Relaxed structures from a DFT study of an O vacancy in amorphous Ga-Zn oxide (Ga:Zn = 5:1)

They can include metastable forms and reference structures, such as a clean host or a free molecule. Learned potentials proposed many of the starting structures, and made any amorphous part.

A periodic cell (Ga60O101Zn12), relaxed in HSE06:
173
Lattice="12.8299 0 0 0 12.8299 0 0 0 12.8299" pbc="T T T"
O 10.018 12.308 0.01
Ga 5.5 3.623 0.131
O 10.104 4.682 0.135
Ga 1.198 7.575 0.081
O 9.529 8.548 0.102
O 12.181 6.638 0.287
O 0.117 4.019 0.379
Ga 5.478 6.883 0.441
O 3.166 3.064 0.591
Ga 11.226 8.222 0.563
O 0.056 11.666 0.669
Ga 0.244 2.22 0.754
O 4.743 5.185 0.806
O 11.411 1.492 0.919
Ga 8.578 4.086 0.955
O 4.233 8.076 0.958
Ga 7.25 1.275 1.118
Ga 2.928 4.879 1.129
Ga 3.679 11.999 1.111
O 5.471 11.319 1.172
O 8.854 2.268 1.306
Ga 11.657 5.054 1.266
Ga 8.802 11.376 1.252
O 5.887 2.448 1.478
Ga 8.356 8.281 1.459
O 2.821 10.35 1.475
Ga 11.484 12.528 1.456
O 6.865 7.154 1.593
Ga 3.155 1.503 1.731
Zn 0.854 10.02 1.753
O 1.545 7.945 1.939
O 7.878 9.956 2.122
O 7.615 12.625 2.108
O 1.313 1.629 2.16
O 11.321 8.739 2.355
O 10.299 11.44 2.423
O 7.959 4.489 2.587
O 9.133 6.961 2.555
Zn 3.53 8.756 2.599
Zn 10.272 2.162 2.688
O 11.131 3.872 2.696
O 2.191 5.085 2.787
Ga 6.469 11.091 2.835
O 12.123 6.121 2.929
Ga 1.102 6.596 3.112
Zn 6.392 3.422 3.197
Ga 7.402 6.173 3.153
O 11.972 0.517 3.306
O 3.68 2.287 3.333
Ga 10.637 7.436 3.461
O 0 10.488 3.47
Ga 10.986 10.234 3.649
O 4.671 12.331 3.621
O 5.368 9.762 3.727
Ga 0.839 0.998 3.879
O 5.92 5.127 3.905
Zn 2.411 3.637 4.108
O 9.465 1.128 4.227
O 6.424 1.792 4.232
O 2.772 9.747 4.229
Ga 11.389 4.798 4.285
Ga 4.681 1.164 4.378
O 4.212 7.346 4.434
O 7.259 11.65 4.54
Ga 7.76 0.592 4.578
O 7.281 7.356 4.61
O 10.033 8.912 4.568
Ga 4.192 10.91 4.65
O 1.787 12.462 4.746
Ga 10.969 0.287 4.843
O 1.361 7.085 4.829
Ga 1.205 10.714 4.758
O 1.034 2.527 4.855
O 10.505 6.301 4.95
Ga 5.749 8.442 5.034
Ga 4.71 5.697 5.099
O 10.928 11.375 5.375
O 10.604 3.533 5.473
O 0.035 4.797 5.515
Ga 2.71 8.246 5.514
O 3.567 4.335 5.59
Ga 8.56 8.386 5.558
O 12.218 1.007 6.004
Ga 12.405 2.973 5.992
O 7.069 9.354 6.05
O 3.963 1.419 6.096
O 1.26 9.619 6.214
O 4.406 8.816 6.438
Ga 7.25 11.283 6.401
O 4.136 11.41 6.401
O 7.457 0.397 6.492
Ga 1.086 5.973 6.511
Zn 2.715 12.771 6.564
Ga 4.266 3.09 6.746
Ga 10.877 6.746 6.67
O 5.37 6.083 6.895
O 6.149 3.269 6.986
O 2.56 7.056 6.99
O 9.432 7.793 7.089
O 12.583 7.229 7.216
O 8.83 10.643 7.201
Ga 10.54 11.198 7.193
Ga 10 3.862 7.262
Ga 7.282 1.863 7.545
O 8.397 5.261 7.499
Ga 0.236 8.964 7.547
Ga 6.653 4.977 7.646
O 11.681 2.861 7.724
O 1.211 12.267 7.742
Ga 12.535 0.624 7.818
Ga 4.634 10.201 7.835
O 8.947 2.482 7.931
Ga 4.194 7.227 7.873
O 1.228 4.712 7.993
O 10.783 5.442 7.978
O 11.519 9.866 8.056
O 6.391 10.793 8.076
O 10.92 12.692 8.202
O 3.87 3.396 8.539
Ga 7.813 9.592 8.456
Ga 9.033 6.649 8.747
O 7.484 7.831 9.002
O 4.595 8.662 8.967
O 1.311 9.223 9.004
Ga 1.689 11 9.024
Zn 0.003 3.471 9.122
Ga 2.646 4.758 9.13
O 3.522 11.257 9.079
Zn 9.911 1.311 9.216
O 6.413 1.636 9.223
O 0.319 1.512 9.327
O 3.543 6.296 9.401
Zn 12.046 6.311 9.418
O 6.332 4.646 9.488
Ga 5.343 3.1 9.644
O 10.552 7.535 9.599
Ga 10.631 9.32 9.656
O 8.944 10.017 9.85
Zn 2.275 7.728 10.052
O 8.79 12.776 10.124
O 8.954 5.428 10.348
Zn 5.921 8.176 10.31
O 3.073 0.962 10.501
O 11.969 4.559 10.545
O 0.762 6.568 10.503
Ga 1.201 0.644 10.628
Ga 7.141 0.561 10.583
O 0.911 11.653 10.62
Ga 4.018 12.191 10.591
O 1.954 3.892 10.654
O 10.045 2.469 10.838
O 5.813 12.182 10.939
Ga 7.241 5.358 10.978
O 11.116 10.544 10.976
Ga 10.237 4.262 11.116
Ga 9.355 11.34 11.191
O 4.742 3.021 11.365
Ga 2.88 2.561 11.604
Ga 0.702 5.045 11.625
O 6.191 6.722 11.567
O 5.369 9.412 11.732
O 2.329 8.569 11.787
Ga 12.678 10.776 11.911
O 1.236 1.631 12.149
O 3.5 11.371 12.129
O 7.498 1.312 12.165
Ga 6.166 10.921 12.319
Zn 9.698 1.421 12.408
O 7.968 10.962 12.398
O 7.22 4.255 12.475
Ga 3.666 9.475 12.617
O 2.004 5.867 12.753
O 12.773 9.126 12.777

A periodic cell (Ga60O101Zn12), relaxed in r2SCAN:
173
Lattice="12.8299 0 0 0 12.8299 0 0 0 12.8299" pbc="T T T"
O 10.019 12.328 0.046
Ga 5.48 3.683 0.135
O 10.114 4.658 0.133
O 9.512 8.577 0.085
O 12.162 6.623 0.258
O 0.158 4.021 0.405
Ga 5.539 6.918 0.403
Ga 11.214 8.217 0.528
O 3.111 3.261 0.597
O 3.824 0.644 0.687
Ga 0.275 2.223 0.828
O 4.767 5.27 0.823
O 4.228 8.142 0.79
O 0.016 11.558 0.764
Ga 8.582 4.072 0.948
O 11.428 1.506 0.975
Ga 7.17 1.293 1.112
Ga 2.934 5.038 1.133
Ga 3.714 11.742 1.091
O 5.468 11.054 1.183
O 8.824 2.248 1.31
Ga 11.673 5.061 1.252
Ga 8.774 11.413 1.304
O 5.885 2.546 1.509
Ga 8.374 8.32 1.474
Ga 11.483 12.537 1.507
O 6.86 7.21 1.613
Ga 3.2 1.853 1.829
O 1.571 8.042 1.879
Zn 0.805 10.062 2.001
O 2.699 10.605 2.046
O 7.512 12.63 2.099
O 1.383 1.588 2.223
O 7.886 9.965 2.203
O 11.353 8.79 2.314
Zn 3.586 8.903 2.448
O 9.165 6.98 2.535
O 10.252 11.495 2.48
O 8.022 4.5 2.593
Zn 10.255 2.205 2.676
O 11.175 3.877 2.692
O 2.2 5.167 2.803
O 12.146 6.156 2.905
Ga 6.402 11.048 2.869
Ga 7.45 6.184 3.149
Ga 1.106 6.688 3.07
Zn 6.449 3.421 3.216
O 12.031 0.472 3.335
O 3.755 2.464 3.441
Ga 10.683 7.462 3.431
O 4.539 12.39 3.57
O 5.142 9.785 3.71
Ga 10.92 10.282 3.706
O 12.75 10.481 3.684
O 6.016 5.108 3.939
Ga 0.911 0.87 3.95
O 9.457 1.165 4.187
O 6.434 1.786 4.23
Zn 2.345 3.742 4.186
Ga 11.44 4.812 4.277
Ga 4.688 1.186 4.398
O 4.288 7.261 4.359
Ga 7.765 0.577 4.546
O 7.169 11.662 4.526
O 7.279 7.393 4.575
O 10.039 8.902 4.566
O 2.535 9.66 4.586
Ga 3.834 11.012 4.566
Ga 10.954 0.321 4.835
O 1.337 7.127 4.809
O 1.804 12.286 4.846
O 1.129 2.439 4.903
O 10.546 6.31 4.928
Ga 5.742 8.495 4.985
Ga 4.805 5.644 5.127
Ga 0.936 10.555 5.188
O 0.146 4.763 5.446
Ga 2.889 8.024 5.403
O 10.737 11.436 5.394
O 10.667 3.53 5.461
Ga 8.55 8.404 5.546
O 3.586 4.352 5.631
O 12.231 0.977 6.002
Ga 12.469 2.947 5.971
O 7.065 9.409 5.961
O 3.986 1.388 6.129
O 4.077 11.349 6.392
Ga 7.196 11.288 6.401
O 7.487 0.383 6.481
Ga 1.057 6 6.525
O 4.482 8.698 6.456
Ga 10.921 6.82 6.636
Zn 2.723 12.773 6.633
Ga 4.276 3.073 6.76
O 5.433 6.041 6.911
O 2.599 7.001 6.944
O 6.171 3.237 6.973
O 12.617 7.365 7.12
O 9.434 7.802 7.066
Ga 10.043 3.865 7.248
Ga 0.21 9.222 7.189
O 8.775 10.662 7.242
Ga 10.475 11.254 7.231
O 8.454 5.233 7.483
Ga 7.308 1.84 7.551
Ga 6.707 4.923 7.649
O 11.738 2.845 7.708
Ga 4.592 10.169 7.827
O 1.2 12.326 7.794
Ga 12.494 0.683 7.851
O 8.973 2.484 7.933
O 10.863 5.469 7.924
Ga 4.236 7.19 7.859
O 1.21 4.721 8
O 11.484 9.918 8.046
O 6.347 10.771 8.086
O 10.88 12.74 8.238
Ga 7.806 9.625 8.499
O 3.865 3.356 8.553
Ga 9.07 6.651 8.709
O 1.362 9.253 8.679
O 7.499 7.81 8.915
O 4.54 8.638 8.991
Ga 1.673 11.008 9.033
Zn 0.013 3.475 9.144
Ga 2.64 4.723 9.144
O 3.514 11.233 9.132
O 6.404 1.602 9.222
Zn 9.87 1.302 9.263
O 0.252 1.519 9.408
O 3.543 6.267 9.372
Zn 12.041 6.309 9.395
O 6.357 4.597 9.485
O 10.556 7.541 9.589
Ga 10.651 9.335 9.643
Ga 5.334 3.066 9.665
Zn 2.173 7.724 9.802
O 8.932 9.978 9.906
O 8.741 12.743 10.135
Zn 6.003 8.07 10.169
O 8.983 5.415 10.317
O 0.769 6.532 10.436
O 3.045 0.909 10.53
Ga 7.092 0.533 10.607
O 11.973 4.547 10.557
Ga 1.168 0.636 10.669
O 1.967 3.85 10.678
O 0.922 11.625 10.662
Ga 3.959 12.138 10.691
O 10.015 2.452 10.861
Ga 7.276 5.321 10.957
O 11.116 10.591 10.962
O 5.761 12.163 11.028
Ga 10.248 4.245 11.119
Ga 9.363 11.336 11.219
O 4.734 3.014 11.391
O 6.212 6.69 11.521
Ga 0.724 5.031 11.62
O 2.295 8.536 11.566
O 5.561 9.351 11.553
Ga 2.894 2.488 11.684
Ga 12.666 10.765 11.944
O 3.462 11.079 12.14
O 7.471 1.327 12.166
O 1.223 1.618 12.199
Ga 3.821 9.238 12.158
Ga 6.211 10.861 12.325
Zn 9.67 1.414 12.434
O 7.994 10.955 12.446
O 7.223 4.262 12.478
O 12.736 9.055 12.617
O 1.997 5.953 12.719
Ga 1.181 7.639 12.821

A periodic cell (Ga60O101Zn12), relaxed in HSE06:
173
Lattice="12.8299 0 0 0 12.8299 0 0 0 12.8299" pbc="T T T"
O 10.016 12.326 0.043
Ga 5.488 3.676 0.132
O 10.11 4.658 0.135
O 9.516 8.546 0.088
O 12.161 6.625 0.268
O 0.142 4.017 0.398
Ga 5.546 6.902 0.404
Ga 11.219 8.215 0.531
O 3.097 3.249 0.594
O 3.81 0.627 0.708
Ga 0.265 2.22 0.811
O 4.76 5.259 0.807
O 4.25 8.137 0.785
O 0.006 11.564 0.756
Ga 8.581 4.07 0.948
O 11.427 1.499 0.974
Ga 7.178 1.294 1.114
Ga 2.93 5.025 1.128
Ga 3.725 11.727 1.094
O 5.479 11.05 1.184
O 8.826 2.251 1.314
Ga 11.668 5.06 1.254
Ga 8.778 11.411 1.294
O 5.897 2.547 1.504
Ga 8.379 8.308 1.474
Ga 11.476 12.536 1.502
O 6.867 7.197 1.611
Ga 3.169 1.841 1.823
O 1.574 8.021 1.876
Zn 0.803 10.063 1.987
O 2.699 10.576 2.01
O 7.514 12.619 2.079
O 1.357 1.587 2.213
O 7.896 9.959 2.189
O 11.345 8.787 2.312
Zn 3.577 8.889 2.433
O 10.256 11.488 2.471
O 8.017 4.504 2.586
O 9.16 6.984 2.55
Zn 10.256 2.206 2.685
O 11.162 3.89 2.698
O 2.2 5.157 2.796
O 12.145 6.156 2.906
Ga 6.427 11.035 2.86
Ga 1.106 6.673 3.067
Zn 6.454 3.421 3.218
Ga 7.45 6.182 3.152
O 12.006 0.489 3.343
O 3.73 2.438 3.434
Ga 10.683 7.466 3.43
O 4.513 12.377 3.592
O 5.169 9.776 3.711
Ga 10.927 10.284 3.701
O 12.755 10.468 3.677
Ga 0.884 0.893 3.948
O 6.024 5.107 3.949
O 9.446 1.162 4.205
O 6.417 1.781 4.229
Zn 2.348 3.732 4.19
Ga 11.432 4.822 4.281
Ga 4.673 1.178 4.394
O 4.299 7.257 4.367
O 7.161 11.677 4.523
Ga 7.753 0.589 4.568
O 7.283 7.386 4.583
O 10.038 8.911 4.558
O 2.553 9.676 4.593
Ga 3.899 10.973 4.594
Ga 10.948 0.328 4.849
O 1.354 7.123 4.798
O 1.08 2.465 4.89
O 10.555 6.327 4.928
O 1.749 12.318 4.861
Ga 5.754 8.485 4.99
Ga 4.812 5.642 5.133
Ga 0.946 10.574 5.173
Ga 2.896 8.027 5.392
O 10.76 11.44 5.398
O 10.649 3.553 5.466
O 0.123 4.781 5.465
Ga 8.558 8.402 5.537
O 3.603 4.341 5.625
O 7.08 9.415 5.943
O 12.204 1.003 6.028
Ga 12.439 2.967 5.988
O 3.977 1.394 6.124
O 4.491 8.702 6.446
O 4.082 11.344 6.407
Ga 7.205 11.286 6.394
O 7.471 0.386 6.488
Ga 1.053 6.015 6.523
Ga 10.923 6.833 6.636
Zn 2.72 12.765 6.61
Ga 4.278 3.069 6.764
O 5.429 6.036 6.918
O 2.603 7.008 6.93
O 6.167 3.234 6.989
O 12.619 7.379 7.1
O 9.432 7.805 7.058
Ga 0.219 9.23 7.189
O 8.783 10.669 7.231
Ga 10.483 11.249 7.228
Ga 10.027 3.883 7.254
O 8.442 5.234 7.493
Ga 7.302 1.838 7.563
O 11.702 2.893 7.718
Ga 6.701 4.92 7.659
Ga 12.514 0.638 7.845
Ga 4.608 10.163 7.833
O 1.21 12.3 7.797
O 8.962 2.488 7.932
O 10.835 5.501 7.932
Ga 4.229 7.192 7.852
O 1.212 4.736 8
O 11.488 9.917 8.045
O 6.362 10.761 8.071
O 10.892 12.73 8.24
Ga 7.823 9.627 8.487
O 3.87 3.363 8.554
Ga 9.079 6.653 8.705
O 1.362 9.254 8.683
O 7.521 7.824 8.922
O 4.567 8.629 8.975
Ga 1.688 10.998 9.045
Zn 0.01 3.479 9.133
Ga 2.639 4.723 9.139
O 3.524 11.224 9.144
O 6.403 1.606 9.233
Zn 9.877 1.313 9.253
O 0.283 1.518 9.365
O 3.525 6.274 9.358
Zn 12.019 6.313 9.423
O 6.358 4.595 9.492
O 10.548 7.557 9.594
Ga 10.654 9.345 9.641
Ga 5.333 3.068 9.669
Zn 2.157 7.716 9.818
O 8.945 10.004 9.886
O 8.747 12.759 10.146
Zn 6.021 8.072 10.174
O 8.987 5.412 10.32
O 3.048 0.904 10.542
O 0.75 6.538 10.459
Ga 7.096 0.537 10.614
O 11.972 4.545 10.558
Ga 1.173 0.641 10.651
O 1.969 3.858 10.675
O 0.919 11.632 10.659
Ga 3.969 12.136 10.697
O 10.03 2.454 10.864
Ga 7.284 5.32 10.959
O 11.117 10.587 10.967
O 5.768 12.166 11.034
Ga 10.25 4.244 11.125
Ga 9.365 11.342 11.214
O 4.729 3.016 11.392
O 6.224 6.687 11.525
O 5.561 9.356 11.549
Ga 0.721 5.026 11.621
O 2.305 8.523 11.582
Ga 2.888 2.495 11.677
Ga 12.666 10.767 11.944
O 3.48 11.073 12.14
O 7.471 1.329 12.17
O 1.21 1.627 12.177
Ga 3.829 9.233 12.163
Ga 6.217 10.857 12.324
Zn 9.669 1.414 12.434
O 8.001 10.948 12.437
O 7.225 4.262 12.477
O 12.742 9.06 12.63
O 1.985 5.94 12.726
Ga 1.178 7.63 12.823
